Relaxed surfaces of Y3MgN (Pm-3m)

Miller indices refer to the conventional cell with roughly a = 4.9 Å. A slab's termination, or an adsorbate's site, needn't be the most stable one. Unless it was free, the lattice is the bulk crystal's, which may come from another functional.

A (100) slab (3 Mg, 3 N and 9 Y atoms), relaxed in r2SCAN with the first 5 atoms held:
15
Lattice="4.8802 0 0 0 4.8802 0 0 0 27.5005" pbc="T T F"
Mg 0 0 12.53
Y 2.44 2.44 12.53
Y 2.44 0 14.97
Y 0 2.44 14.97
N 2.44 2.44 14.97
Y 2.44 2.44 7.824
Mg 0 0 7.889
Y 2.44 0 10.133
Y 0 2.44 10.133
N 2.44 2.44 10.069
Mg 0 0 17.431
Y 2.44 2.44 17.426
N 2.44 2.44 19.742
Y 2.44 0 19.896
Y 0 2.44 19.896

A (210) slab (12 Mg, 12 N and 36 Y atoms), relaxed in r2SCAN:
60
Lattice="9.7604 0 0 0 10.9125 0 0 0 28.395" pbc="T T F"
Y 2.402 0.779 7.726
Mg 9.752 6.384 7.83
Y 9.474 9.781 8.667
Y 5.084 9.984 8.74
N 2.667 9.915 8.846
Y 7.137 4.287 8.912
Y 2.659 4.441 8.872
N 7.317 9.696 9.081
Y 2.551 7.729 9.674
Mg 0.072 2.215 9.766
Y 7.189 7.584 9.847
Mg 4.795 2.2 9.905
Y 0 5.458 10.762
N 7.253 5.365 10.881
N 2.476 5.461 10.864
Y 7.374 0.088 10.958
Y 2.382 10.902 10.955
Y 4.859 5.444 11.15
Mg 4.882 8.747 12.003
Mg 9.743 8.733 11.974
Y 2.381 3.293 12.071
Y 7.37 3.283 12.111
Y 2.339 6.607 13.031
N 2.426 1.105 13.131
Y 4.879 1.086 13.065
Y 7.409 6.538 13.1
N 7.328 1.103 13.161
Y 9.759 1.102 13.22
Mg 4.881 4.347 14.232
Mg 0.001 4.383 14.163
Y 2.441 9.834 14.221
Y 7.321 9.809 14.174
N 2.448 7.627 15.234
Y 4.879 7.628 15.175
Y 2.529 2.192 15.295
Y -0.001 7.644 15.33
N 7.307 7.625 15.264
Y 7.219 2.123 15.364
Y 2.49 5.447 16.284
Y 7.261 5.437 16.324
Mg 0.002 10.896 16.392
Mg 4.863 10.91 16.421
Y 9.739 3.286 17.245
Y 2.494 8.642 17.437
Y 7.262 8.74 17.44
N 7.357 3.269 17.531
N 2.373 3.365 17.513
Y 4.881 3.272 17.633
Y 2.309 1.146 18.548
Mg 9.675 6.53 18.49
Mg 4.952 6.515 18.629
Y 7.432 1.001 18.721
N 2.436 9.946 19.314
Y 7.539 4.289 19.523
Y 2.257 4.443 19.483
N 7.547 9.727 19.549
Y 0.204 9.658 19.655
Y 4.593 9.862 19.728
Mg 4.872 2.346 20.565
Y 7.283 7.951 20.669

A (310) slab (7 Mg, 7 N and 21 Y atoms), relaxed in r2SCAN with the first 15 atoms held:
35
Lattice="4.8802 0 0 0 15.4326 0 0 0 26.8744" pbc="T T F"
Mg 0 1.543 11.508
Y 0 9.26 11.508
N 2.44 9.26 11.508
Y 2.44 6.945 12.28
Y 2.44 14.661 12.28
Y 0 4.63 13.051
N 2.44 4.63 13.051
Mg 0 12.346 13.051
Y 2.44 2.315 13.823
Y 2.44 10.031 13.823
Y 0 0 14.595
N 2.44 0 14.595
Mg 0 7.716 14.595
Y 2.44 5.401 15.366
Y 2.44 13.118 15.366
Y 2.44 13.061 7.803
Mg 0 10.879 8.665
Y 2.44 0.653 9.202
Y 2.44 8.556 9.355
N 2.44 13.935 9.889
Y 0 13.86 10.017
Mg 0 6.266 10.169
Y 2.44 11.591 10.787
Y 2.44 3.961 10.87
N 2.44 10.721 15.976
Mg 0 3.159 16.115
Y 0 10.826 16.178
Y 2.44 0.86 16.979
Y 2.44 8.559 16.957
N 2.44 6.273 17.512
Y 0 6.271 17.62
Mg 0 14.052 17.61
Y 2.44 4.069 18.549
N 2.44 1.915 18.971
Y 0 1.738 19.201

A (211) slab (6 Mg, 6 N and 18 Y atoms), relaxed in r2SCAN:
30
Lattice="6.9017 0 0 0 8.4528 0 0 0 27.254" pbc="T T F"
Y 5.487 7.953 7.714
Mg 6.828 2.671 8.615
Y 3.423 2.75 8.768
N 6.812 6.936 8.949
Y 1.843 5.793 9.305
Y 5.329 5.402 9.786
N 3.399 4.155 10.543
Mg 3.524 8.391 10.609
Y 0.05 8.428 10.701
Y 1.536 2.96 11.542
Y 5.017 2.689 11.768
Y 3.372 5.648 12.555
N 6.867 1.428 12.67
Mg 6.83 5.624 12.671
Y 1.811 0.119 13.566
Y 5.262 8.333 13.688
Mg 3.379 2.829 14.583
N 3.417 7.025 14.584
Y 6.823 2.805 14.699
Y 1.566 5.764 15.486
Y 4.987 5.493 15.712
Y 3.501 0.025 16.553
Mg 0.073 0.062 16.645
N 6.849 4.298 16.711
Y 1.878 3.051 17.468
Y 5.294 2.66 17.949
N 3.361 1.517 18.305
Y 6.874 5.703 18.486
Mg 3.377 5.782 18.639
Y 2.036 0.499 19.54
